Relaxed structures from a DFT study of the aqueous equilibrium [Mn(NH2OH)(H2O)5]²⁺ ⇌ [Mn(NH2OH)(OH)(H2O)4]⁺ + H⁺; ligand, in any protonation state: hydroxylamine

They can include metastable forms and fragments. Learned potentials proposed many of the starting structures.

A dissolved species (13 H, 1 Mn, 1 N and 6 O atoms, charge +2, sextet), relaxed in B3LYP-D4 in a continuum of water:
21
pbc="F F F"
Mn -0.382 -0.182 0.144
N 2.36 0.872 0.869
O 1.26 0.207 1.389
H 2.519 1.77 1.354
H 3.22 0.31 0.97
O 0.36 -2.206 -0.432
O -1.348 1.781 0.579
O -2.084 -0.518 -1.262
O -1.593 -1.102 1.759
O 0.801 0.773 -1.539
H 2.227 1.073 -0.141
H 1.314 -2.364 -0.345
H 0.121 -2.542 -1.311
H -0.767 2.496 0.882
H -1.903 2.173 -0.115
H -2.684 -1.25 -1.045
H -1.868 -0.634 -2.201
H -1.251 -1.92 2.156
H -1.834 -0.533 2.507
H 1.081 0.213 -2.281
H 0.449 1.585 -1.939

A dissolved species (15 H, 1 Mn, 1 N and 7 O atoms, charge +2, sextet), relaxed in B3LYP-D4 in a continuum of water:
24
pbc="F F F"
Mn 0.108 -0.32 -0.138
N -0.54 1.049 1.598
O -0.73 2.382 1.141
H -1.422 0.727 2.011
H 0.157 1.07 2.351
O 0.23 -1.24 -2.179
O 0.271 -1.836 1.591
O 1.393 1.546 -0.625
O 2.276 -1.083 -0.109
O -1.905 -1.397 -0.071
O -1.409 1.112 -1.253
H -1.031 2.926 1.89
H 1.04 -1.068 -2.686
H -0.502 -1.042 -2.784
H 1.028 -1.747 2.192
H -0.504 -1.932 2.167
H 2.303 1.539 -0.287
H 0.969 2.312 -0.199
H 2.375 -2.048 -0.067
H 2.834 -0.804 -0.852
H -1.909 -2.367 -0.097
H -2.495 -1.115 -0.787
H -1.452 1.911 -0.694
H -1.086 1.422 -2.113

A dissolved species (11 H, 1 Mn, 1 N and 5 O atoms, charge +2, sextet), relaxed in B3LYP-D4 in a continuum of water:
18
pbc="F F F"
Mn -0.146 -0.048 -0.383
N -0.123 -1.029 2.452
O -0.73 -1.195 1.216
H -0.799 -0.694 3.156
H 0.266 -1.922 2.794
O -1.055 1.895 -0.629
O 1.406 0.878 0.918
O 1.424 -0.688 -1.718
O -1.593 -1.042 -1.686
H -2.495 -1.175 -1.354
H 2.214 -0.135 -1.835
H -1.707 2.019 -1.339
H 1.34 1.825 1.124
H -1.692 -0.73 -2.6
H 0.651 -0.341 2.398
H -0.499 2.691 -0.632
H 2.342 0.713 0.721
H 1.196 -1.024 -2.6

A dissolved species (13 H, 1 Mn, 1 N and 6 O atoms, charge +2, sextet), relaxed in B3LYP-D4 in a continuum of water:
21
pbc="F F F"
Mn -0.093 -0.118 -0.399
N 2.067 1.319 1.157
O 1.663 0.997 -0.13
H 2.116 2.341 1.288
H 3.003 0.936 1.362
O 0.142 -0.144 -2.601
O -1.965 -1.328 -0.554
O 0.97 -2.077 -0.305
O -1.366 1.71 -0.552
O -0.31 -0.122 1.858
H 1.404 0.938 1.859
H -0.475 0.389 -3.128
H 0.176 -1.011 -3.038
H -2.492 -1.215 -1.362
H -2.599 -1.263 0.178
H 1.837 -2.087 0.129
H 0.489 -2.84 0.055
H -0.981 2.53 -0.203
H -2.266 1.671 -0.19
H -1.064 0.346 2.253
H -0.257 -0.973 2.322

A dissolved species (13 H, 1 Mn, 1 N and 6 O atoms, charge +2, sextet), relaxed in B3LYP-D4 in a continuum of water:
21
pbc="F F F"
Mn -0.49 -0.178 0.186
N 2.57 0.664 -0.169
O 1.255 1.154 -0.42
H 2.967 0.372 -1.068
H 1.956 -0.678 0.863
O -0.835 1.032 2.001
O -0.238 -1.487 -1.582
O -2.105 -1.504 0.839
O -1.767 1.203 -0.95
O 1.17 -1.17 1.233
H 3.124 1.455 0.177
H 1.265 1.798 -1.151
H -1.101 1.957 1.87
H -0.105 1.06 2.641
H 0.614 -1.947 -1.667
H -0.396 -1.077 -2.447
H -2.798 -1.151 1.421
H -2.563 -2.052 0.181
H -2.51 0.832 -1.452
H -1.333 1.829 -1.553
H 1.321 -2.11 1.048

A dissolved species (15 H, 1 Mn, 1 N and 7 O atoms, charge +2, sextet), relaxed in B3LYP-D4 in a continuum of water:
24
pbc="F F F"
Mn -0.125 -0.501 0.067
N 0.765 2.529 -1.178
O 0.895 1.72 -0.015
H 0.067 3.255 -0.982
H 0.191 1.136 -2.049
O -0.306 -2.412 1.314
O -0.103 0.179 -2.081
O -1.774 -1.787 -0.899
O -1.836 0.623 0.905
O 0.832 -0.059 2.142
O 1.84 -1.348 -0.519
H 1.665 2.992 -1.336
H 1.049 2.282 0.765
H 0.377 -2.449 2.001
H -0.262 -3.264 0.853
H -0.942 0.176 -2.567
H -2.37 -1.368 -1.54
H -2.357 -2.251 -0.277
H -1.706 1.578 1.027
H -2.687 0.532 0.447
H 0.278 0.46 2.746
H 1.69 0.395 2.134
H 2.454 -1.588 0.194
H 2.365 -0.829 -1.15

A dissolved species with 12 outer waters (37 H, 1 Mn, 1 N and 18 O atoms, charge +2, sextet), relaxed in B3LYP-D4 in a continuum of water:
57
pbc="F F F"
Mn -0.427 -0.349 0.018
N 2.139 1.114 0.705
O 1.441 -0.012 1.155
H 1.739 1.972 1.148
H 3.139 1.043 0.941
O 0.193 -2.481 -0.343
O -1.193 1.7 0.383
O -2.002 -0.74 -1.559
O -1.747 -1.063 1.63
O 0.783 0.579 -1.647
H 2.027 1.181 -0.327
H 1.166 -2.578 -0.207
H -0.01 -2.739 -1.273
H -0.659 2.19 1.056
H -1.114 2.225 -0.446
H -2.812 -1.091 -1.106
H -1.665 -1.458 -2.145
H -1.521 -1.987 1.903
H -1.821 -0.517 2.46
H 1.064 0.013 -2.408
H 0.324 1.371 -2.01
O -0.568 -2.628 -2.947
H -0.779 -3.371 -3.531
H 0.215 -2.165 -3.337
O -1.816 0.389 3.881
H -2.18 1.277 3.743
H -0.836 0.514 3.929
O -4.023 -1.435 0.099
H -4.294 -2.365 0.14
H -3.329 -1.337 0.792
O 0.88 0.609 3.712
H 1.14 0.254 2.818
H 1.537 0.288 4.346
O -2.884 1.327 -3.171
H -2.813 1.049 -4.097
H -2.604 0.54 -2.643
O -0.816 2.728 -2.155
H -0.665 3.623 -2.493
H -1.594 2.358 -2.647
O -0.913 -3.634 1.905
H -0.517 -3.438 1.025
H -1.595 -4.302 1.738
O 3.75 -2.077 -2.209
H 3.479 -2.074 -1.259
H 4.52 -1.49 -2.257
O 2.789 -2.16 0.353
H 3.21 -2.656 1.07
H 2.378 -1.347 0.763
O 1.612 -1.151 -3.565
H 2.442 -1.497 -3.136
H 1.868 -0.841 -4.447
O 0.503 2.891 2.154
H 0.605 2.34 2.956
H 0.526 3.836 2.437
O 0.566 5.529 2.924
H -0.186 6.042 2.587
H 1.348 6.001 2.595

A dissolved species with 12 outer waters (39 H, 1 Mn, 1 N and 19 O atoms, charge +2, sextet), relaxed in B3LYP-D4 in a continuum of water:
60
pbc="F F F"
Mn 0.266 -0.059 -0.832
N -0.244 0.928 1.14
O -0.297 2.34 0.926
H -1.185 0.631 1.416
H 0.36 0.768 1.961
O 0.791 -0.629 -2.897
O -0.241 -1.785 3.503
O 1.757 1.719 -0.939
O 1.923 -1.397 -0.161
O -1.268 -1.604 -0.589
O -1.288 1.403 -1.529
H -0.804 2.714 1.702
H 1.309 0.099 -3.306
H 0 -0.716 -3.482
H 0.225 -0.925 3.619
H -1.046 -1.591 2.971
H 2.582 1.459 -0.458
H 1.332 2.404 -0.391
H 1.724 -2.024 0.594
H 2.23 -1.96 -0.89
H -0.928 -2.539 -0.544
H -1.964 -1.583 -1.303
H -1.203 2.144 -0.9
H -1.164 1.781 -2.434
O -0.801 2.168 -4.102
H 0.187 2.189 -4.082
H -1.092 2.995 -4.515
O -1.452 -0.456 -4.472
H -1.48 -0.763 -5.391
H -1.334 0.524 -4.51
O -3.089 -1.504 -2.55
H -3.804 -0.882 -2.348
H -2.588 -1.091 -3.294
O -0.237 -4.072 -0.297
H 0.304 -3.877 0.505
H -0.885 -4.735 -0.015
O 1.861 1.816 -3.657
H 1.968 1.971 -2.689
H 2.665 2.147 -4.085
O 3.78 0.52 0.437
H 3.245 -0.288 0.244
H 4.63 0.387 -0.011
O -3.666 0.99 2.609
H -4.264 1.255 1.894
H -3.271 0.136 2.306
O 1.214 0.56 3.684
H 2.199 0.526 3.573
H 1.041 1.245 4.346
O 1.281 -3.101 1.77
H 0.73 -2.638 2.468
H 1.99 -3.567 2.239
O 3.886 0.392 3.193
H 4.399 1.139 3.537
H 3.925 0.482 2.211
O -2.478 -1.398 1.872
H -3.097 -2.137 1.967
H -2.105 -1.481 0.958
O -1.787 2.931 3.056
H -2.498 2.254 2.915
H -2.243 3.786 3.056

A dissolved species (12 H, 1 Mn, 1 N and 6 O atoms, charge +1, sextet), relaxed in B3LYP-D4 in a continuum of water:
20
pbc="F F F"
Mn 0.015 -0.289 0.092
N -0.396 1.979 0.228
O -0.14 2.361 1.578
H 0.203 2.563 -0.364
H -1.361 2.258 0.02
O 2.171 -0.032 -0.549
O -2.153 -0.829 0.439
O 0.34 -2.487 -0.298
O -0.559 -0.196 -2.095
O 0.392 -0.097 2.113
H -0.287 -3.089 0.135
H -0.401 0.638 -2.566
H -2.515 -0.564 1.3
H 2.318 0.26 -1.463
H 1.292 -0.301 2.401
H 2.695 0.573 -0.001
H 1.219 -2.834 -0.079
H -0.176 -0.885 -2.662
H -2.788 -0.5 -0.217
H 0.131 1.471 1.989

A dissolved species (12 H, 1 Mn, 1 N and 6 O atoms, charge +1, sextet), relaxed in B3LYP-D4 in a continuum of water:
20
pbc="F F F"
Mn -0.027 -0.103 -0.299
N -1.927 0.366 1.886
O -1.831 -0.357 0.654
H -2.77 0.947 1.84
H -2.104 -0.315 2.634
O -0.421 -1.482 -2.017
O 0.991 -1.868 0.699
O -0.732 1.569 -1.652
O 0.429 1.33 1.385
O 2.012 0.373 -1.15
H 0.135 -2.275 -2.078
H -0.415 -1.094 -2.907
H 0.567 -2.17 1.519
H 1.929 -1.761 0.922
H -1.534 2.026 -1.351
H -0.087 2.274 -1.824
H 1.124 1.053 2.001
H -0.468 1.092 1.832
H 2.482 -0.365 -1.569
H 2.648 0.758 -0.525

A dissolved species (10 H, 1 Mn, 1 N and 5 O atoms, charge +1, sextet), relaxed in B3LYP-D4 in a continuum of water:
17
pbc="F F F"
Mn -0.272 -0.141 0.021
N 1.7 1.449 -1.408
O 0.312 1.101 -1.459
H 1.758 2.47 -1.333
H 2.108 1.216 -2.32
O -0.214 -2.311 -0.192
O -0.911 0.436 2.025
O -2.412 -0.133 -0.548
O 1.868 -0.155 0.623
H 0.434 -2.804 0.337
H -0.25 0.808 2.632
H -2.969 -0.866 -0.238
H 2.098 0.537 -0.103
H -2.612 -0.038 -1.493
H 2.103 0.242 1.475
H -1.044 -2.811 -0.132
H -1.697 1 2.114

A dissolved species (12 H, 1 Mn, 1 N and 6 O atoms, charge +1, sextet), relaxed in B3LYP-D4 in a continuum of water:
20
pbc="F F F"
Mn 0.032 -0.29 0.175
N -0.288 1.998 0.192
O 0.156 2.463 1.466
H 0.247 2.514 -0.514
H -1.262 2.301 0.089
O 2.096 -0.159 -0.745
O -2.086 -0.727 0.83
O 0.265 -2.52 -0.037
O -0.804 -0.308 -1.933
O 0.661 0.028 2.115
H 0.93 -2.825 -0.675
H -0.667 0.486 -2.474
H -2.797 -0.38 0.267
H 2.132 0.111 -1.677
H 1.581 -0.199 2.309
H 2.725 0.423 -0.288
H -0.538 -3.026 -0.242
H -0.523 -1.05 -2.493
H -2.306 -0.434 1.729
H 0.445 1.593 1.906

A dissolved species with 12 outer waters (36 H, 1 Mn, 1 N and 18 O atoms, charge +1, sextet), relaxed in B3LYP-D4 in a continuum of water:
56
pbc="F F F"
Mn 0.157 -0.726 -0.116
N -0.12 1.585 -0.122
O 0.001 2.043 1.23
H 0.593 2.083 -0.664
H -1.027 1.918 -0.461
O 2.383 -0.522 -0.417
O -2.045 -1.153 -0.132
O 0.372 -2.936 -0.28
O -0.039 -0.399 -2.369
O 0.172 -0.35 1.964
H -0.141 -3.445 0.405
H 0.766 0.074 -2.683
H -2.394 -0.871 0.743
H 2.527 -0.015 -1.253
H 0.894 -0.678 2.514
H 2.864 -0.02 0.296
H 1.319 -3.21 -0.21
H -0.047 -1.291 -2.795
H -2.474 -0.585 -0.818
H 0.148 1.145 1.726
O -2.738 0.439 -2.245
H -1.78 0.347 -2.432
H -2.848 1.309 -1.799
O 3.654 0.844 1.528
H 3.321 1.769 1.435
H 4.61 0.901 1.384
O -2.393 -0.403 2.539
H -2.658 0.534 2.436
H -1.391 -0.401 2.447
O 2.418 3.264 1.119
H 2.546 4.039 1.687
H 1.502 2.933 1.301
O -3.237 -3.001 2.622
H -3.041 -2.034 2.608
H -3.995 -3.112 2.028
O 2.445 3.46 -1.635
H 2.452 3.465 -0.647
H 1.731 4.065 -1.888
O 2.331 0.97 -2.7
H 2.363 1.902 -2.359
H 2.969 0.922 -3.428
O 3.09 -3.165 -0.24
H 3.008 -2.192 -0.387
H 3.461 -3.519 -1.063
O -1.004 -4.249 1.618
H -1.826 -3.806 1.95
H -1.283 -5.139 1.356
O -2.665 2.35 1.87
H -1.683 2.384 1.776
H -2.893 3.043 2.508
O -0.118 -3.053 -2.998
H -1.005 -3.373 -3.219
H -0.032 -3.176 -2.023
O -3.251 2.752 -0.811
H -3.101 2.673 0.161
H -2.872 3.609 -1.059
